Relaxed surfaces of V5C2 (C2/m)

Miller indices refer to the conventional cell with roughly a = 4.9 Å, b = 14.2 Å, c = 4.5 Å, beta = 90.3°. A slab's termination, or an adsorbate's site, needn't be the most stable one. Unless it was free, the lattice is the bulk crystal's, which may come from another functional.

A (010) slab (16 C and 40 V atoms), relaxed in r2SCAN:
56
Lattice="5.0366 0 0 0.2381 9.0946 0 0 0 28.3701" pbc="T T F"
V 1.775 3.684 7.477
V 3.5 5.411 7.477
C 2.682 2.266 8.481
C 2.593 6.828 8.481
V 4.296 3.385 8.627
V 0.978 5.71 8.627
V 0.945 1.395 8.814
V 4.33 7.7 8.814
C 0 0 9.869
V 3.375 1.157 10.025
C 0.119 4.547 10.044
V 1.899 7.938 10.025
V 1.728 3.391 10.078
V 3.547 5.703 10.078
V 0.856 1.075 11.396
V 4.247 3.38 11.381
V 1.028 5.714 11.381
V 4.419 8.019 11.396
C 2.518 0 11.487
C 2.637 4.547 11.484
C 0.069 2.264 12.794
C 5.206 6.831 12.794
V 3.334 1.239 12.857
V 1.813 3.328 12.862
V 3.462 5.767 12.862
V 1.941 7.855 12.857
V 0.752 1.046 14.194
V 4.403 3.502 14.176
V 0.871 5.593 14.176
V 4.522 8.049 14.194
V 3.343 1.219 15.508
V 1.822 3.308 15.513
V 3.453 5.786 15.513
V 1.932 7.875 15.508
C 5.087 2.284 15.576
C 0.188 6.811 15.576
C 2.518 0 16.886
C 2.637 4.547 16.883
V 0.909 1.167 16.989
V 4.3 3.472 16.974
V 0.975 5.622 16.974
V 4.366 7.927 16.989
C 0 0 18.326
V 3.428 1.156 18.292
V 1.78 3.391 18.346
V 3.494 5.704 18.346
V 1.847 7.939 18.292
C 0.119 4.547 18.501
V 4.211 3.153 19.556
V 1.064 5.942 19.556
V 0.859 1.163 19.743
V 4.415 7.932 19.743
C 2.474 2.281 19.889
C 2.801 6.814 19.889
V 3.381 0.864 20.894
V 1.894 8.231 20.894

A (010) slab (8 C and 20 V atoms), relaxed in r2SCAN with the first 11 atoms held:
28
Lattice="4.5489 0 0 -0.1318 5.0349 0 0 0 27.0612" pbc="T T F"
C 2.209 2.517 11.484
V 3.302 0.784 11.567
V 1.115 4.251 11.567
V 1.001 1.795 12.876
V 3.416 3.24 12.876
V 3.302 0.784 14.185
V 1.115 4.251 14.185
C 2.209 2.517 14.269
C 0 0 15.555
V 1.091 1.668 15.686
V 3.326 3.367 15.686
C 2.274 0 7.301
V 1.277 1.582 7.478
V 3.14 3.453 7.478
C -0.066 2.517 8.608
V 3.395 0.861 8.761
V 1.022 4.174 8.761
V 1.088 1.676 10.07
V 3.329 3.359 10.07
C 0 0 10.194
V 3.361 0.842 16.997
V 1.056 4.193 16.997
C -0.066 2.517 17.056
V 1.074 1.657 18.468
V 3.343 3.378 18.468
C 2.274 0 18.569
V 3.61 0.954 19.662
V 0.807 4.081 19.662

A (041) slab (16 C and 40 V atoms), relaxed in r2SCAN:
56
Lattice="5.0366 0 0 -2.2801 11.4189 0 0 0 25.2053" pbc="T T F"
V 1.084 10.346 7.462
C 2.797 9.477 7.715
V 1.815 7.683 7.937
V 0.955 5.009 8.08
C 0.031 6.731 8.062
V 1.822 2.469 8.417
V -1.456 11.187 8.406
C 0.035 1.59 8.505
V -0.681 8.548 8.637
V 3.424 5.852 8.825
V 4.33 3.323 9.116
V 3.368 0.722 9.242
C 0.139 10.335 9.167
V 1.861 9.47 9.68
V 0.923 6.719 10.021
V 1.681 4.001 10.368
V 0.687 1.362 10.563
C 2.572 5.789 10.66
C -0.104 3.155 10.969
V 3.436 7.57 10.999
V -0.607 10.285 10.995
V 3.172 2.196 11.432
V -0.861 4.952 11.472
C 2.651 9.346 11.485
C -0.017 6.723 11.862
V 1.888 11.138 11.86
V 0.882 8.48 12.084
V 1.657 5.808 12.452
V 0.742 3.097 12.753
V 1.517 0.424 13.122
C 2.417 2.182 13.344
V -1.769 9.186 13.346
V 3.26 3.953 13.733
C 2.504 10.978 13.721
V -0.773 6.709 13.774
V 4 1.335 14.206
C 2.503 5.75 14.237
V 0.726 10.039 14.21
C -0.173 3.116 14.545
V 1.713 7.542 14.643
V 0.718 4.904 14.837
V 1.476 2.186 15.185
V -1.742 10.854 15.525
V -0.969 8.183 15.963
C -0.02 9.989 16.039
V 3.106 5.582 16.089
V 4.011 3.053 16.38
V 3.08 0.357 16.568
C 2.364 7.315 16.7
V 0.577 6.436 16.789
V 1.575 9.137 16.8
C 2.368 2.174 17.144
V 1.444 3.896 17.126
V 0.584 1.222 17.268
C 2.359 10.847 17.49
V -0.965 9.978 17.743

A (021) slab (12 C and 30 V atoms), relaxed in r2SCAN:
42
Lattice="5.0366 0 0 -2.3992 8.2679 0 0 0 25.3446" pbc="T T F"
V 3.34 0.353 7.746
V 1.822 4.192 7.769
C -0.045 3.396 7.888
V -0.737 5.222 7.934
C 2.69 8.018 8.252
V 0.77 1.622 8.385
V 3.352 2.794 8.903
V 1.709 6.356 8.899
C 2.41 1.076 9.334
V -0.844 7.547 9.519
C -0.096 5.698 9.691
V 0.691 3.855 9.874
V 4.121 0.401 10.128
V 3.163 4.919 10.422
V 1.659 1.592 11.115
V 0.753 6.161 11.398
V 4.182 2.703 11.648
C -0.127 0.874 11.88
V -1.761 7.3 12.011
C 2.444 5.49 12.244
V 1.549 3.758 12.625
V 3.13 0.273 12.72
C -0.163 6.809 13.101
V -0.996 4.999 13.333
C -0.231 3.157 13.464
V 0.498 1.327 13.697
V 1.528 6.137 13.947
V 3.02 2.438 14.23
V -0.883 7.38 14.923
V 0.558 3.63 15.216
V 3.989 0.176 15.47
C 2.376 6.601 15.654
V 3.124 4.751 15.826
C 2.27 2.955 16.011
V 1.328 1.236 16.442
V 0.571 5.942 16.446
V 3.909 2.409 16.96
C -0.41 4.28 17.093
V -2.02 7.077 17.411
C 4.724 0.634 17.457
V 1.339 3.678 17.598
V 0.458 8.107 17.576

A (11-1) slab (16 C and 40 V atoms), relaxed in r2SCAN:
56
Lattice="6.6978 0 0 1.8489 7.1136 0 0 0 27.9711" pbc="T T F"
V 4.67 5.608 8.004
V 2.678 0.841 8.099
C 4.744 3.652 8.233
V 6.772 3.739 8.341
C 1.469 5.055 8.646
V 6.864 6.505 8.681
V 2.847 3.686 8.903
C 6.363 0.766 9.107
V 4.853 2.003 9.358
V 2.757 6.359 9.39
C 2.877 1.84 9.726
V 0.881 2.051 10.008
V 5.088 4.527 10.155
V 3.197 0.021 10.571
V 7.582 4.756 10.801
V 5.745 0.196 11.166
V 3.147 2.781 11.453
C 1.163 2.956 11.737
V 3.162 5.572 11.881
V 5.887 2.762 12.07
C 4.468 4.127 12.105
C 4.5 6.874 12.555
V 1.245 1.15 12.683
V 5.826 5.425 12.75
C 5.97 0.958 12.98
V 3.988 1.061 13.255
V 1.398 3.748 13.504
V 8.082 6.295 13.892
V 3.917 3.822 14.079
V 3.903 6.37 14.467
V 6.163 1.943 14.716
C 4.18 2.047 14.991
V 6.173 4.693 15.221
V 2.208 1.854 15.288
C 7.499 3.244 15.416
V 4.264 0.242 15.901
C 7.531 5.991 15.866
V 2.14 4.546 16.09
C 2.289 0.049 16.234
V 0.305 0.223 16.518
V 4.406 2.808 16.806
V 4.418 5.362 17.17
V 6.953 2.983 17.4
V 6.911 5.591 17.816
V 2.572 0.954 17.963
C 0.576 1.164 18.245
V 5.297 1.001 18.613
V 2.544 3.759 18.581
C 3.788 2.238 18.865
V 2.454 6.432 19.068
V 5.136 3.613 19.29
C 3.833 5.063 19.326
V 5.227 6.379 19.63
C 7.255 6.466 19.738
V 0.775 2.164 19.872
V 7.33 4.51 19.967

A (13-1) slab (16 C and 40 V atoms), relaxed in r2SCAN:
56
Lattice="6.6978 0 0 -1.1509 8.6017 0 0 0 24.8488" pbc="T T F"
V 3.391 8.187 7.552
V -0.386 7.004 7.729
C 3.404 1.076 7.779
C 1.857 4.206 7.876
V 3.813 4.453 8.005
V 1.739 6.152 8.238
V 1.903 2.284 8.301
C -0.079 2.123 8.372
V -0.041 4.099 8.488
V 4.672 2.149 8.805
C 5.264 5.481 8.783
V 0.059 0.251 8.997
V 1.484 8.515 9.216
V 3.867 6.761 9.385
V 2.066 4.407 10
V -0.19 6.368 10.078
V 0.126 2.427 10.512
V 4.592 4.388 10.564
C 5.163 7.708 10.588
C 4.829 2.394 10.775
V 2.863 2.1 11.02
V 4.904 0.395 11.084
C 2.944 0.085 11.245
V 2.072 6.694 11.471
V 0.985 0.126 11.622
C 1.478 3.351 11.673
V 0.169 4.758 12.067
V 4.605 6.548 12.099
V 5.093 2.499 12.75
V 2.831 4.289 12.782
V 3.166 0.32 13.226
C 1.522 5.696 13.176
V 0.928 2.353 13.378
C 1.207 0.36 13.604
V 5.945 0.051 13.764
V 0.137 6.947 13.829
C 4.869 6.653 14.074
C 4.535 1.339 14.261
V 5.106 4.659 14.285
V 2.873 6.62 14.337
V 3.19 2.679 14.771
V 0.934 4.64 14.849
V 5.831 2.286 15.464
V 1.516 0.532 15.633
V 4.091 0.195 15.851
V 5.025 6.898 16.044
C 4.434 3.567 16.066
V 3.04 4.948 16.361
V 1.097 6.763 16.548
C 3.079 6.924 16.476
V 1.261 2.895 16.611
V 5.884 4.594 16.844
C 1.142 4.841 16.973
V 3.386 2.044 17.12
C -0.404 7.971 17.069
V 6.306 0.86 17.296

A (15-2) slab (28 C and 70 V atoms), relaxed in r2SCAN:
98
Lattice="8.6783 0 0 -0.6424 10.9247 0 0 0 25.3064" pbc="T T F"
C 0.046 0.542 7.417
C 6.779 2.756 7.394
V 0.071 2.527 7.502
V 4.824 7.081 7.535
C 1.506 3.883 7.619
V 6.446 4.789 7.566
V 3.285 8.957 7.688
C 4.611 10.393 7.669
V 6.762 0.771 7.82
V 3.137 4.985 7.846
V 2 0.523 7.903
V 7.992 9.566 8.045
V 4.931 2.948 8.094
V 1.52 6.992 8.298
V 4.277 0.531 8.976
V 0.567 4.865 9.021
V 7.35 6.958 8.997
V 5.626 9.234 8.999
V 2.294 2.652 9.054
C 0.153 8.246 9.217
C 3.775 3.976 9.375
C 7.297 5.025 9.391
C 5.419 7.219 9.361
V 0.142 0.762 9.529
V 7.11 3.054 9.481
V 1.66 9.502 9.488
V 5.326 5.226 9.717
V 3.443 7.35 9.736
V 2.57 5.04 10.615
V 6.389 0.579 10.651
V 4.563 2.764 10.732
V 7.849 9.432 10.748
V 0.802 7.199 10.816
C 7.844 1.895 10.943
C 4.388 0.795 10.952
C 2.34 8.42 11.044
C 5.83 9.548 10.994
V 2.363 0.846 11.114
V 0.728 3.079 11.104
V 5.662 7.587 11.296
V 3.813 9.749 11.261
V 7.6 5.261 11.401
V 6.815 2.976 12.292
V 4.928 5.083 12.336
V 1.257 9.493 12.323
V 8.546 0.762 12.424
V 3.166 7.236 12.43
C 1.412 1.983 12.6
C 2.95 5.254 12.6
C 4.868 3.11 12.707
C 6.406 6.381 12.706
V 4.652 1.128 12.876
V 7.95 7.602 12.882
V 2.89 3.281 12.97
V 1.003 5.388 13.014
V 5.918 9.795 12.983
V 0.218 3.103 13.905
V 2.156 0.777 14.01
V 3.363 9.539 14.045
V 7.09 5.285 14.202
V 5.455 7.518 14.193
C 1.346 9.741 14.313
C 4.836 10.869 14.263
C -0.026 6.469 14.363
C 3.43 7.569 14.354
V 7.016 1.165 14.491
V 3.255 5.6 14.574
V 8.005 9.857 14.559
V 5.248 3.324 14.691
V 1.429 7.785 14.655
V 4.375 1.014 15.57
V 2.492 3.138 15.59
V 0.708 5.31 15.825
V 7.676 7.602 15.778
V 5.516 9.786 15.818
C 2.399 1.145 15.945
C 0.521 3.339 15.915
C 4.043 4.388 15.931
C 7.665 0.118 16.089
V 0.468 1.406 16.31
V 7.251 3.499 16.285
V 5.524 5.712 16.253
V 3.541 7.833 16.33
V 1.55 10.055 16.307
V 6.298 1.372 17.008
V 2.887 5.415 17.213
V 7.862 9.722 17.261
V 5.818 7.841 17.403
V 4.681 3.379 17.46
V 1.056 7.593 17.486
C 2.565 8.895 17.637
V 3.89 10.332 17.618
V 1.372 3.575 17.74
C 6.312 4.481 17.688
V 2.994 1.283 17.771
V 7.747 5.837 17.804
C 1.039 5.608 17.913
C 7.772 7.822 17.89

A (150) slab (20 C and 50 V atoms), relaxed in r2SCAN:
70
Lattice="4.5489 0 0 -0.3296 14.3568 0 0 0 26.0401" pbc="T T F"
V 3.144 10.194 7.577
V 2.549 12.972 7.641
V 3.614 1.29 7.705
V 2.976 4.342 7.74
V 3.692 7.137 7.695
C 2.025 6.138 7.93
C 4.169 11.874 7.865
C 1.937 0.452 7.964
C -0.001 8.955 8.05
V 0.858 10.616 8.808
V 0.444 13.486 8.87
V 1.095 2.033 8.977
V 0.851 4.938 8.957
V 1.249 7.76 8.968
V 3.076 11.933 9.742
V 3.182 0.441 9.832
V 3.061 3.33 9.811
V 3.312 6.123 9.751
V 3.203 8.993 9.768
C 4.352 1.958 10.546
C 1.953 10.513 10.509
C 1.958 4.87 10.625
C 4.049 13.415 10.694
V 0.9 6.456 11.317
V 0.843 12.074 11.312
V 0.935 0.547 11.38
V 0.85 3.414 11.437
V 0.741 9.279 11.414
V 3.105 10.571 12.132
V 3.2 2.036 12.21
V 2.967 7.777 12.15
V 3.104 4.895 12.272
V 2.848 13.309 12.335
C 4.228 6.425 12.936
C 2.083 0.587 13.002
C 1.873 9.314 13.038
C 4.276 3.476 13.105
V 0.778 10.949 13.705
V 0.852 5.006 13.768
V 0.755 7.865 13.831
V 0.989 2.124 13.89
V 0.521 13.687 13.908
V 3.215 0.622 14.626
V 3.106 6.487 14.603
V 3.056 3.445 14.723
V 3.02 9.354 14.66
V 2.783 12.184 14.728
C 4.126 10.843 15.346
C 1.997 5.031 15.415
C 4.153 7.943 15.494
C 1.673 13.745 15.532
V 0.894 6.571 16.229
V 0.774 9.46 16.208
V 0.753 0.908 16.272
V 0.644 3.778 16.289
V 0.55 12.325 16.298
V 2.707 2.141 17.072
V 3.105 4.963 17.083
V 2.861 7.868 17.063
V 3.182 10.771 17.17
V 2.768 13.641 17.232
C 3.956 0.946 17.991
C 1.931 3.763 18.111
C 2.018 9.449 18.076
C 4.005 12.384 18.176
V 0.264 2.764 18.345
V 0.979 5.559 18.3
V 0.341 8.611 18.335
V 1.077 11.286 18.399
V 0.482 14.064 18.463
